Relaxed structures from a DFT study of a Si dangling bond (backed by three C) near the interface of SiO2 on the polar faces of 4H-SiC

They can include metastable forms and reference structures, such as a clean host or a free molecule. Learned potentials proposed many of the starting structures, and made any amorphous part.

A reaction's end (C91ClH9O64Si120), relaxed in HSE06:
285
Lattice="11.0972 0 0 -0.4268 11.089 0 -0.8096 0.6209 25.9901" pbc="T T T"
C 4.058 4.633 0.519
C 3.164 7.625 0.639
C 7.96 1.048 0.739
C 4.932 1.633 0.657
C 0.965 5.301 0.73
C 6.151 6.864 0.713
C 8.27 9.031 0.712
C 10.847 0.114 0.776
C 1.884 2.381 0.769
C 10.011 3.053 0.799
C 7.028 3.891 0.788
C 9.18 6.068 0.813
C 0.178 8.29 0.813
C 5.301 9.817 0.789
C 2.314 10.562 0.768
Si 3.624 2.896 1.243
Si 2.747 5.852 1.18
Si 5.733 5.13 1.305
Si 4.872 8.087 1.341
Si 7.03 10.328 1.277
Si 1.455 0.662 1.39
Si 6.593 2.176 1.36
Si 0.603 3.579 1.394
Si 8.733 4.32 1.398
Si -0.23 6.585 1.444
Si 7.849 7.322 1.357
Si 1.89 8.82 1.352
Si 9.977 9.501 1.385
Si 4.03 11.043 1.369
Si 9.629 1.365 1.506
C 2.743 5.842 3.129
C 6.587 2.151 3.242
C 3.614 2.897 3.167
C 5.721 5.111 3.201
C 7.869 7.319 3.237
C 4.87 8.072 3.221
C 1.898 8.805 3.237
C 7.027 10.313 3.194
C 4.028 11.036 3.246
C 1.462 0.667 3.266
C 9.596 1.387 3.338
C 0.613 3.608 3.269
C 8.729 4.356 3.268
C -0.228 6.571 3.294
C 9.993 9.521 3.264
Si 5.302 3.386 3.846
Si 2.335 4.124 3.824
Si 4.44 6.341 3.825
Si 6.584 8.572 3.836
Si 6.163 0.428 3.863
Si 3.178 1.178 3.86
Si 0.204 1.894 3.924
Si 8.291 2.632 3.892
Si 10.438 4.843 3.894
Si 7.43 5.594 3.856
Si 1.49 7.072 3.853
Si 9.574 7.804 3.89
Si 3.599 9.307 3.867
Si 0.611 10.026 3.883
Si 8.718 10.75 3.901
C 5.303 3.378 5.742
C 2.335 4.124 5.733
C 7.432 5.594 5.744
C 4.443 6.342 5.726
C 1.484 7.072 5.746
C 6.579 8.565 5.732
C 6.159 0.415 5.753
C 3.175 1.172 5.76
C 0.192 1.896 5.796
C 8.287 2.629 5.769
C 10.434 4.848 5.77
C 9.575 7.806 5.769
C 3.597 9.304 5.758
C 0.612 10.029 5.775
C 8.714 10.753 5.778
Si 1.473 0.667 6.404
Si 9.569 1.394 6.383
Si 6.575 2.135 6.374
Si 3.603 2.891 6.386
Si 0.631 3.627 6.379
Si 8.718 4.359 6.369
Si 5.718 5.109 6.356
Si 2.753 5.843 6.38
Si -0.226 6.577 6.368
Si 7.853 7.327 6.356
Si 4.873 8.066 6.366
Si 1.897 8.797 6.387
Si 10 9.531 6.396
Si 7.004 10.276 6.393
Si 4.026 11.025 6.389
C 8.719 4.355 8.243
C 5.711 5.109 8.236
C -0.224 6.582 8.242
C 7.847 7.334 8.227
C 1.468 0.67 8.292
C 9.566 1.39 8.253
C 6.568 2.123 8.254
C 3.602 2.885 8.284
C 0.634 3.628 8.255
C 2.746 5.841 8.275
C 4.871 8.064 8.258
C 1.895 8.797 8.276
C 9.999 9.536 8.277
C 7.001 10.279 8.281
C 4.022 11.02 8.284
Si 10.03 3.105 8.845
Si 6.978 3.855 8.826
Si 9.146 6.114 8.811
Si 7.864 0.917 8.909
Si 4.87 1.65 8.937
Si 1.898 2.401 8.924
Si 4.018 4.609 8.915
Si 1.04 5.345 8.906
Si 6.148 6.83 8.875
Si 3.174 7.565 8.911
Si 0.185 8.303 8.895
Si 8.283 9.046 8.895
Si 5.295 9.783 8.916
Si 2.32 10.521 8.916
Si -0.676 11.266 8.905
C 10.042 3.093 10.705
C 6.967 3.843 10.673
C 9.137 6.119 10.653
C 7.868 0.92 10.813
C 1.895 2.41 10.828
C 4.017 4.61 10.822
C 1.034 5.343 10.813
C 6.143 6.826 10.763
C 3.173 7.566 10.815
C 0.177 8.297 10.781
C 8.28 9.044 10.786
C 5.293 9.78 10.818
C 2.314 10.521 10.806
C -0.681 11.274 10.794
C 4.866 1.646 10.862
Si 8.716 4.352 11.079
Si 1.458 0.676 11.406
Si 9.575 1.426 11.449
Si 6.595 2.157 11.438
Si 5.755 5.09 11.372
Si -0.286 6.56 11.368
Si 7.854 7.297 11.366
Si 1.878 8.796 11.416
Si 9.996 9.543 11.39
Si 7.005 10.279 11.428
Si 3.588 2.899 11.498
Si 0.592 3.623 11.46
Si 2.742 5.846 11.455
Si 4.883 8.052 11.451
Si 4.011 10.993 11.481
C 8.724 4.335 12.8
C 5.801 5.072 13.243
C 7.856 7.267 13.25
C 1.463 0.679 13.26
C -0.327 6.535 13.255
C 1.855 8.787 13.301
C 9.996 9.559 13.261
C 7.001 10.279 13.311
C 9.572 1.454 13.425
C 6.616 2.164 13.359
C 0.556 3.633 13.42
C 2.752 5.868 13.38
C 4.896 8.038 13.383
C 4.008 10.969 13.406
C 3.577 2.919 13.455
Si 10.174 4.795 13.833
Si 7.617 5.435 13.77
Si 9.538 7.817 13.817
Si 8.342 2.881 13.862
Si 5.354 3.401 13.935
Si 4.547 6.282 13.923
Si 1.363 7.071 13.856
Si 6.624 8.529 13.938
Si 0.597 10.051 13.886
Si 8.706 10.777 13.921
Si 6.159 0.425 13.969
Si 3.153 1.144 13.956
Si 0.215 1.877 13.995
Si 3.547 9.194 14.033
Si 2.247 4.191 14.062
C 8.7 4.414 15.115
O 9.343 7.929 15.427
O 4.823 6.088 15.538
O 0.652 10.245 15.522
O 6.076 0.451 15.591
O 2.955 1.035 15.584
O 5.603 3.586 15.553
O 6.878 8.61 15.577
O 3.359 8.869 15.634
O 8.683 10.525 15.552
O 0.431 1.676 15.653
O 2.077 4.477 15.681
Cl 0.794 7.219 15.823
Si 8.378 9.024 16.112
Si 1.533 0.56 16.219
H 8.681 4.457 16.2
Si 5.236 4.841 16.502
H 10.41 1.794 17.08
Si 2.53 5.078 17.135
Si 3.189 8.229 17.139
Si 6.257 0.782 17.151
O 7.47 1.833 17.307
O 2.854 6.648 17.302
O 3.962 4.363 17.372
O 6.291 5.257 17.649
O 4.672 8.319 17.741
O 8.719 8.938 17.664
O 4.916 1.464 17.769
O 1.249 11.5 17.812
O 10.035 1.579 17.943
O 6.187 10.482 17.915
O 2.203 9.143 18.038
O 1.586 4.531 18.328
Si 8.621 2.171 18.387
O 8.715 3.791 18.543
O 8.937 6.48 18.725
Si 5.658 9.145 18.668
H -0.231 6.701 18.854
Si 8.408 8.01 18.942
Si 1.529 10.319 18.921
O 0.527 7.239 19.084
O 6.812 8.104 19.108
Si 4.579 2.216 19.169
Si 5.867 5.04 19.239
O 3.013 2.568 19.349
O 5.498 3.489 19.453
Si 8.667 5.078 19.516
Si 1.908 3.683 19.677
H 4.802 5.941 19.669
O 0.114 10.1 19.662
O 8.192 1.45 19.771
H 0.788 6.941 19.959
O 4.913 9.588 20.011
O 7.194 5.256 20.147
O 0.525 3.02 20.197
O 9.094 8.626 20.244
O 2.549 10.666 20.157
O 5.005 1.172 20.314
O 9.777 4.869 20.667
Si 4.084 10.779 20.685
Si -0.955 9.713 20.798
O 2.437 4.643 20.905
Si 8.686 1.155 21.275
Si -0.521 3.601 21.298
O 9.278 10.984 21.318
O 9.531 2.468 21.732
O 1.065 6.678 21.794
O -0.201 9.012 22.056
O 7.364 0.923 22.204
Si 1.66 5.218 22.209
O 4.521 10.682 22.243
O 0.405 4.208 22.505
Si 0.199 7.641 22.778
Si 5.635 11.533 23.07
O 9.973 6.801 23.225
O 2.526 5.486 23.542
O 5.237 1.579 23.842
O 8.831 4.465 24.125
O 1.147 7.917 24.06
O 4.126 3.701 24.246
O 9.752 2.034 24.336
O 5.073 5.998 24.329
O 3.931 8.187 24.287
O 6.67 8.254 24.302
O 6.174 10.664 24.309
O 0 11.259 24.349
O 2.636 1.582 24.379
O 2.375 10.117 24.35
O 8.716 10.374 24.359
Si 9.588 5.881 24.491
Si 3.685 5.171 24.632
Si 4.088 2.203 24.761
Si 5.314 7.519 24.837
Si 2.439 8.566 24.783
Si 7.315 9.677 24.849
Si 1.499 11.327 24.917
Si 9.631 11.631 24.904
Si 8.794 3.124 25.067
O -0.103 5.671 25.309
O 7.444 2.149 25.356
O 8.548 6.765 25.371
H 0.992 3.01 25.665
H 6.248 4.499 25.684
H -0.652 8.867 25.709
H 4.461 10.448 25.687

A reaction's end (C91ClH9O64Si120), relaxed in HSE06:
285
Lattice="11.0972 0 0 -0.4268 11.089 0 -0.8096 0.6209 25.9901" pbc="T T T"
C 4.067 4.632 0.52
C 3.171 7.623 0.629
C 7.968 1.047 0.734
C 4.938 1.633 0.652
C 0.974 5.301 0.727
C 6.159 6.863 0.708
C 8.276 9.031 0.706
C 10.855 0.113 0.772
C 1.892 2.382 0.766
C 10.018 3.052 0.797
C 7.037 3.891 0.783
C 9.188 6.068 0.808
C 0.186 8.29 0.807
C 5.308 9.817 0.785
C 2.321 10.561 0.764
Si 3.632 2.896 1.241
Si 2.756 5.851 1.176
Si 5.742 5.13 1.302
Si 4.878 8.086 1.334
Si 1.898 8.819 1.345
Si 7.037 10.327 1.273
Si 1.463 0.662 1.385
Si 6.601 2.176 1.354
Si 0.611 3.579 1.389
Si 8.742 4.32 1.394
Si -0.222 6.585 1.439
Si 7.857 7.322 1.351
Si 9.985 9.5 1.38
Si 4.038 11.043 1.365
Si 9.637 1.365 1.502
C 2.754 5.844 3.124
C 6.598 2.152 3.237
C 3.625 2.898 3.164
C 5.732 5.113 3.198
C 7.88 7.32 3.232
C 4.88 8.073 3.215
C 1.909 8.806 3.231
C 7.038 10.314 3.189
C 4.038 11.037 3.241
C 1.472 0.669 3.262
C 9.606 1.389 3.334
C 0.624 3.61 3.264
C 8.74 4.358 3.264
C -0.218 6.572 3.289
C 10.003 9.522 3.259
Si 5.314 3.388 3.841
Si 2.346 4.126 3.819
Si 4.451 6.342 3.82
Si 1.501 7.073 3.848
Si 6.595 8.573 3.83
Si 6.175 0.429 3.858
Si 3.189 1.179 3.855
Si 0.215 1.896 3.919
Si 8.302 2.634 3.887
Si 10.449 4.845 3.889
Si 7.442 5.596 3.852
Si 9.585 7.805 3.885
Si 3.61 9.308 3.861
Si 0.622 10.027 3.877
Si 8.729 10.751 3.896
C 6.174 0.418 5.746
C 5.316 3.382 5.738
C 2.348 4.127 5.727
C 7.446 5.597 5.741
C 4.457 6.345 5.721
C 1.498 7.075 5.74
C 6.593 8.567 5.727
C 3.188 1.175 5.754
C 0.205 1.899 5.79
C 8.301 2.633 5.765
C 10.447 4.851 5.765
C 9.588 7.809 5.764
C 3.611 9.306 5.752
C 0.625 10.031 5.768
C 8.727 10.755 5.773
Si 1.486 0.671 6.395
Si 9.583 1.397 6.377
Si 6.589 2.138 6.369
Si 3.617 2.895 6.379
Si 0.645 3.631 6.373
Si 8.732 4.363 6.365
Si 5.732 5.113 6.351
Si 2.766 5.846 6.374
Si -0.211 6.58 6.362
Si 7.868 7.33 6.353
Si 4.888 8.069 6.361
Si 1.911 8.8 6.381
Si 10.014 9.533 6.391
Si 7.018 10.279 6.387
Si 4.041 11.028 6.381
C 9.581 1.394 8.246
C 6.585 2.128 8.248
C 0.65 3.633 8.248
C 8.736 4.361 8.24
C 5.728 5.115 8.232
C -0.207 6.586 8.236
C 7.865 7.337 8.225
C 1.483 0.675 8.281
C 3.617 2.89 8.275
C 2.762 5.846 8.268
C 4.89 8.068 8.253
C 1.911 8.802 8.27
C 10.015 9.539 8.272
C 7.017 10.283 8.276
C 4.04 11.025 8.274
Si 10.046 3.108 8.837
Si 6.994 3.861 8.82
Si 9.167 6.121 8.81
Si 7.879 0.92 8.903
Si 4.886 1.655 8.927
Si 1.914 2.406 8.915
Si 4.034 4.614 8.908
Si 1.057 5.351 8.902
Si 6.167 6.835 8.874
Si 3.193 7.569 8.904
Si 0.202 8.305 8.89
Si 8.3 9.05 8.892
Si 5.312 9.787 8.911
Si 2.337 10.53 8.902
Si -0.659 11.27 8.897
C 10.059 3.095 10.696
C 6.984 3.851 10.667
C 9.165 6.127 10.656
C 7.883 0.924 10.808
C 4.882 1.655 10.85
C 1.912 2.417 10.819
C 4.035 4.617 10.814
C 1.054 5.348 10.81
C 6.168 6.833 10.765
C 3.197 7.571 10.805
C 0.198 8.3 10.778
C 8.299 9.049 10.784
C 5.312 9.787 10.814
C 2.334 10.536 10.784
C -0.663 11.278 10.785
Si 8.736 4.358 11.064
Si 1.476 0.682 11.395
Si 9.591 1.426 11.44
Si 6.608 2.164 11.426
Si 0.609 3.627 11.449
Si 5.771 5.097 11.368
Si -0.257 6.565 11.382
Si 7.881 7.303 11.37
Si 1.907 8.812 11.391
Si 10.017 9.548 11.383
Si 7.023 10.283 11.428
Si 3.606 2.906 11.488
Si 2.763 5.853 11.452
Si 4.904 8.06 11.45
Si 4.027 11.004 11.469
C 8.741 4.339 12.784
C 1.479 0.686 13.25
C 5.813 5.082 13.241
C 6.623 2.171 13.345
C -0.288 6.534 13.286
C 7.894 7.268 13.262
C 1.895 8.815 13.251
C 10.02 9.562 13.252
C 7.022 10.281 13.315
C 9.585 1.452 13.415
C 3.591 2.928 13.445
C 0.569 3.633 13.406
C 2.771 5.88 13.372
C 4.921 8.049 13.387
C 4.025 10.986 13.392
Si 8.346 2.873 13.832
Si 10.186 4.785 13.818
Si 7.627 5.431 13.756
Si 9.584 7.823 13.822
Si 3.164 1.154 13.948
Si 5.364 3.411 13.932
Si 4.559 6.294 13.921
Si 1.407 7.12 13.859
Si 6.657 8.527 13.941
Si 0.626 10.05 13.87
Si 8.73 10.774 13.924
Si 6.174 0.433 13.955
Si 0.226 1.878 13.982
Si 2.26 4.2 14.043
Si 3.566 9.216 14.015
C 8.659 4.369 15.089
O 1.161 7.492 15.421
O 9.482 7.953 15.447
O 4.82 6.118 15.547
O 0.663 10.25 15.506
O 6.086 0.468 15.575
O 2.953 1.048 15.577
O 0.426 1.681 15.643
O 5.599 3.61 15.554
O 6.954 8.57 15.576
O 3.376 8.937 15.629
O 8.716 10.511 15.557
O 2.079 4.449 15.669
H 0.486 7.004 15.907
Si 8.446 9.003 16.12
Si 1.528 0.565 16.203
H 8.582 4.373 16.17
Si 5.244 4.869 16.505
Cl -0.511 5.558 16.965
Si 6.214 0.765 17.144
H 10.372 1.855 17.077
Si 2.5 5.051 17.125
Si 3.048 8.212 17.068
O 2.603 6.652 17.221
O 7.439 1.793 17.354
O 3.962 4.423 17.377
O 4.872 1.468 17.736
O 6.286 5.258 17.675
O 8.723 8.899 17.684
O 4.499 8.25 17.775
O 1.227 11.489 17.801
O 6.056 10.431 17.878
O 10.019 1.661 17.953
H -0.03 6.109 18.017
O 2.012 9.05 18.008
Si 8.583 2.178 18.427
O 1.659 4.528 18.406
O 8.607 3.791 18.648
Si 5.537 9.094 18.636
O 8.863 6.512 18.909
Si 1.471 10.294 18.898
Si 8.324 8.03 18.984
O 6.723 8.084 19.046
Si 4.554 2.182 19.158
Si 5.817 5.021 19.256
O 2.99 2.51 19.381
O 5.46 3.462 19.444
Si 8.589 5.082 19.626
O 0.061 10.017 19.635
Si 1.923 3.652 19.741
H 4.731 5.911 19.656
O 8.2 1.399 19.791
O 4.855 9.529 20.017
O 2.515 10.629 20.115
O 0.507 3.037 20.232
O 7.1 5.241 20.228
O 5.003 1.115 20.272
O 8.975 8.711 20.276
O 9.729 4.866 20.742
Si 4.049 10.742 20.672
Si -0.997 9.721 20.819
O 2.469 4.587 20.972
Si 8.681 1.153 21.305
Si -0.539 3.608 21.342
O 9.318 11.021 21.373
O 9.502 2.477 21.759
O 1.064 6.66 21.768
O -0.218 8.988 22.035
O 7.347 0.904 22.209
Si 1.657 5.218 22.228
O 4.488 10.678 22.232
O 0.4 4.21 22.539
Si 0.208 7.621 22.753
Si 5.612 11.516 23.064
O 9.979 6.794 23.219
O 2.518 5.501 23.564
O 5.228 1.57 23.837
O 1.155 7.924 24.034
O 8.837 4.463 24.123
O 4.122 3.701 24.239
O 9.766 2.035 24.338
O 5.078 5.994 24.327
O 3.94 8.187 24.28
O 6.681 8.246 24.297
O 2.384 10.118 24.346
O 6.155 10.644 24.3
O 0.002 11.246 24.347
O 2.63 1.583 24.377
O 8.707 10.384 24.352
Si 9.597 5.879 24.487
Si 3.688 5.171 24.635
Si 4.084 2.203 24.757
Si 5.321 7.516 24.832
Si 2.444 8.563 24.77
Si 7.313 9.676 24.843
Si 1.502 11.323 24.914
Si 9.635 11.63 24.902
Si 8.802 3.124 25.064
O 7.453 2.144 25.35
O -0.094 5.672 25.306
O 8.558 6.764 25.367
H 1.002 3.011 25.662
H 6.258 4.502 25.68
H -0.644 8.865 25.703
H 4.468 10.449 25.683

A reaction's end (C91ClH7O63Si120), relaxed in HSE06:
282
Lattice="11.0972 0 0 -0.4268 11.089 0 -0.8096 0.6209 25.9901" pbc="T T T"
C 4.054 4.636 0.516
C 3.161 7.625 0.639
C 7.958 1.049 0.742
C 4.929 1.635 0.655
C 0.962 5.301 0.731
C 6.149 6.865 0.713
C 8.268 9.033 0.713
C 10.845 0.115 0.778
C 1.881 2.382 0.77
C 10.008 3.053 0.802
C 7.025 3.892 0.789
C 9.177 6.069 0.813
C 0.175 8.291 0.814
C 5.298 9.818 0.789
C 2.312 10.562 0.769
Si 3.622 2.898 1.241
Si 2.744 5.852 1.18
Si 5.729 5.131 1.303
Si 4.868 8.087 1.34
Si 7.027 10.329 1.278
Si 1.453 0.663 1.39
Si 6.59 2.177 1.36
Si 0.6 3.58 1.395
Si 8.73 4.321 1.399
Si -0.233 6.585 1.444
Si 7.847 7.323 1.357
Si 1.888 8.82 1.352
Si 9.975 9.501 1.387
Si 4.028 11.045 1.369
Si 9.627 1.366 1.508
C 2.741 5.842 3.13
C 6.585 2.151 3.243
C 3.611 2.897 3.167
C 5.718 5.112 3.201
C 7.866 7.319 3.238
C 4.867 8.073 3.222
C 1.895 8.805 3.238
C 7.025 10.313 3.195
C 4.026 11.036 3.246
C 1.46 0.668 3.268
C 9.593 1.388 3.34
C 0.611 3.608 3.27
C 8.726 4.357 3.269
C -0.231 6.571 3.295
C 9.99 9.521 3.266
Si 5.299 3.386 3.846
Si 2.333 4.125 3.825
Si 4.437 6.341 3.825
Si 6.581 8.572 3.836
Si 6.161 0.428 3.864
Si 3.176 1.179 3.86
Si 0.202 1.894 3.925
Si 8.289 2.632 3.893
Si 10.436 4.843 3.895
Si 7.427 5.594 3.856
Si 1.488 7.072 3.854
Si 9.572 7.804 3.89
Si 3.596 9.307 3.867
Si 0.609 10.026 3.884
Si 8.716 10.75 3.902
C 5.3 3.378 5.744
C 2.333 4.124 5.734
C 7.429 5.594 5.745
C 4.441 6.342 5.727
C 1.482 7.072 5.747
C 6.577 8.565 5.733
C 6.157 0.415 5.754
C 3.173 1.172 5.761
C 0.19 1.895 5.797
C 8.285 2.629 5.771
C 10.432 4.847 5.771
C 9.573 7.806 5.77
C 3.595 9.303 5.759
C 0.61 10.028 5.776
C 8.711 10.753 5.78
Si 1.471 0.667 6.405
Si 9.567 1.393 6.384
Si 6.573 2.135 6.375
Si 3.601 2.891 6.387
Si 0.63 3.627 6.38
Si 8.716 4.358 6.369
Si 5.716 5.109 6.357
Si 2.751 5.842 6.381
Si -0.228 6.577 6.369
Si 7.851 7.327 6.357
Si 4.871 8.066 6.367
Si 1.896 8.797 6.388
Si 9.998 9.53 6.397
Si 7.002 10.276 6.393
Si 4.024 11.024 6.39
C 8.717 4.354 8.244
C 5.71 5.109 8.238
C -0.226 6.581 8.243
C 7.845 7.333 8.229
C 1.467 0.668 8.294
C 9.565 1.39 8.254
C 6.566 2.123 8.255
C 3.6 2.884 8.286
C 0.633 3.627 8.256
C 2.744 5.841 8.277
C 4.869 8.063 8.26
C 1.893 8.796 8.278
C 9.997 9.535 8.278
C 6.999 10.278 8.282
C 4.02 11.019 8.286
Si 10.029 3.104 8.846
Si 6.976 3.855 8.827
Si 9.144 6.113 8.812
Si 7.862 0.916 8.909
Si 4.869 1.648 8.938
Si 1.896 2.4 8.925
Si 4.017 4.607 8.916
Si 1.039 5.344 8.907
Si 6.146 6.829 8.877
Si 3.172 7.564 8.913
Si 0.183 8.302 8.895
Si 8.282 9.045 8.896
Si 5.293 9.781 8.918
Si 2.318 10.52 8.918
Si -0.677 11.265 8.906
C 10.041 3.092 10.706
C 6.965 3.842 10.674
C 9.135 6.118 10.654
C 7.867 0.919 10.814
C 1.893 2.408 10.831
C 4.016 4.608 10.824
C 1.033 5.341 10.815
C 6.14 6.825 10.766
C 3.171 7.564 10.819
C 0.176 8.295 10.783
C 8.278 9.043 10.787
C 5.292 9.778 10.821
C 2.312 10.519 10.809
C -0.682 11.273 10.795
C 4.864 1.644 10.865
Si 8.714 4.351 11.079
Si 1.457 0.674 11.408
Si 9.574 1.425 11.449
Si 6.594 2.156 11.438
Si 5.753 5.089 11.374
Si -0.288 6.559 11.368
Si 7.852 7.296 11.367
Si 1.877 8.794 11.419
Si 9.995 9.542 11.389
Si 7.003 10.278 11.429
Si 3.587 2.897 11.499
Si 0.591 3.621 11.462
Si 2.74 5.843 11.456
Si 4.881 8.052 11.457
Si 4.009 10.991 11.484
C 8.723 4.335 12.801
C 5.799 5.071 13.246
C 1.463 0.676 13.264
C -0.33 6.533 13.254
C 7.854 7.266 13.252
C 1.853 8.782 13.307
C 9.995 9.558 13.259
C 7 10.278 13.312
C 9.572 1.454 13.425
C 6.615 2.163 13.357
C 0.556 3.631 13.425
C 2.75 5.864 13.382
C 4.894 8.038 13.393
C 4.007 10.965 13.412
C 3.576 2.915 13.457
Si 10.172 4.794 13.834
Si 7.616 5.434 13.771
Si 9.536 7.817 13.816
Si 8.341 2.881 13.862
Si 5.353 3.398 13.935
Si 4.544 6.28 13.927
Si 1.36 7.064 13.856
Si 6.625 8.529 13.945
Si 0.594 10.047 13.886
Si 8.706 10.778 13.918
Si 6.16 0.426 13.97
Si 3.153 1.14 13.959
Si 0.214 1.873 14
Si 3.543 9.191 14.044
Si 2.248 4.186 14.064
C 8.699 4.414 15.115
O 9.347 7.936 15.425
O 4.811 6.087 15.544
O 0.652 10.232 15.523
O 8.686 10.533 15.548
O 6.08 0.46 15.591
O 2.956 1.026 15.588
O 5.6 3.583 15.552
O 6.884 8.614 15.584
O 0.434 1.665 15.66
O 2.084 4.465 15.686
O 3.342 8.869 15.651
Cl 0.782 7.186 15.826
Si 8.387 9.033 16.113
Si 1.535 0.545 16.221
H 8.681 4.458 16.2
Si 5.239 4.838 16.503
Si 6.276 0.792 17.15
H 10.423 1.772 17.093
Si 2.534 5.064 17.139
Si 3.174 8.218 17.151
O 7.488 1.845 17.302
O 2.842 6.639 17.322
O 3.969 4.36 17.379
O 6.305 5.259 17.634
O 8.749 8.96 17.662
O 4.937 1.467 17.777
O 4.641 8.355 17.773
O 1.267 11.462 17.813
O 6.21 10.485 17.901
O 10.044 1.553 17.953
O 2.114 9.04 18.071
O 1.584 4.554 18.341
Si 8.641 2.186 18.382
O 8.767 3.804 18.506
O 9.001 6.498 18.694
Si 5.683 9.154 18.666
Si 8.438 8.002 18.92
Si 1.536 10.289 18.928
O 6.834 8.096 19.065
Si 4.597 2.232 19.171
Si 5.913 5.046 19.233
O 3.031 2.59 19.337
O 5.528 3.498 19.45
Si 8.735 5.098 19.478
Si 1.923 3.698 19.685
H 4.854 5.949 19.674
O 0.134 10.025 19.674
O 8.191 1.492 19.775
O 4.982 9.615 20.027
O 7.256 5.264 20.11
O 2.586 10.639 20.131
O 0.555 3.01 20.207
O 9.114 8.606 20.238
O 5.004 1.189 20.325
O 9.813 4.867 20.651
Si 4.112 10.786 20.685
Si -0.964 9.707 20.813
O 2.455 4.662 20.904
Si 8.691 1.176 21.273
Si -0.496 3.607 21.299
O 9.272 10.993 21.288
O 9.556 2.471 21.738
O 1.056 6.705 21.771
O -0.228 9.029 22.087
O 7.372 0.937 22.206
Si 1.662 5.257 22.19
O 4.527 10.694 22.248
O 0.424 4.226 22.501
Si 0.195 7.641 22.77
Si 5.642 11.547 23.073
O 9.97 6.798 23.223
O 2.532 5.518 23.528
O 5.242 1.595 23.843
O 8.828 4.465 24.127
O 1.139 7.918 24.061
O 4.103 3.706 24.24
O 9.751 2.035 24.339
O 5.076 5.997 24.331
O 3.927 8.185 24.289
O 6.666 8.26 24.302
O 6.176 10.675 24.311
O 2.637 1.577 24.377
O 2.373 10.115 24.351
O 8.715 10.376 24.36
O -0.002 11.262 24.351
Si 9.586 5.882 24.489
Si 3.677 5.181 24.623
Si 4.084 2.209 24.759
Si 5.312 7.52 24.837
Si 2.433 8.563 24.781
Si 7.314 9.681 24.851
Si 1.498 11.325 24.917
Si 9.629 11.633 24.907
Si 8.792 3.126 25.069
O -0.106 5.67 25.312
O 7.442 2.15 25.358
O 8.546 6.766 25.371
H 0.988 3.01 25.666
H 6.246 4.501 25.685
H -0.655 8.867 25.71
H 4.458 10.449 25.687
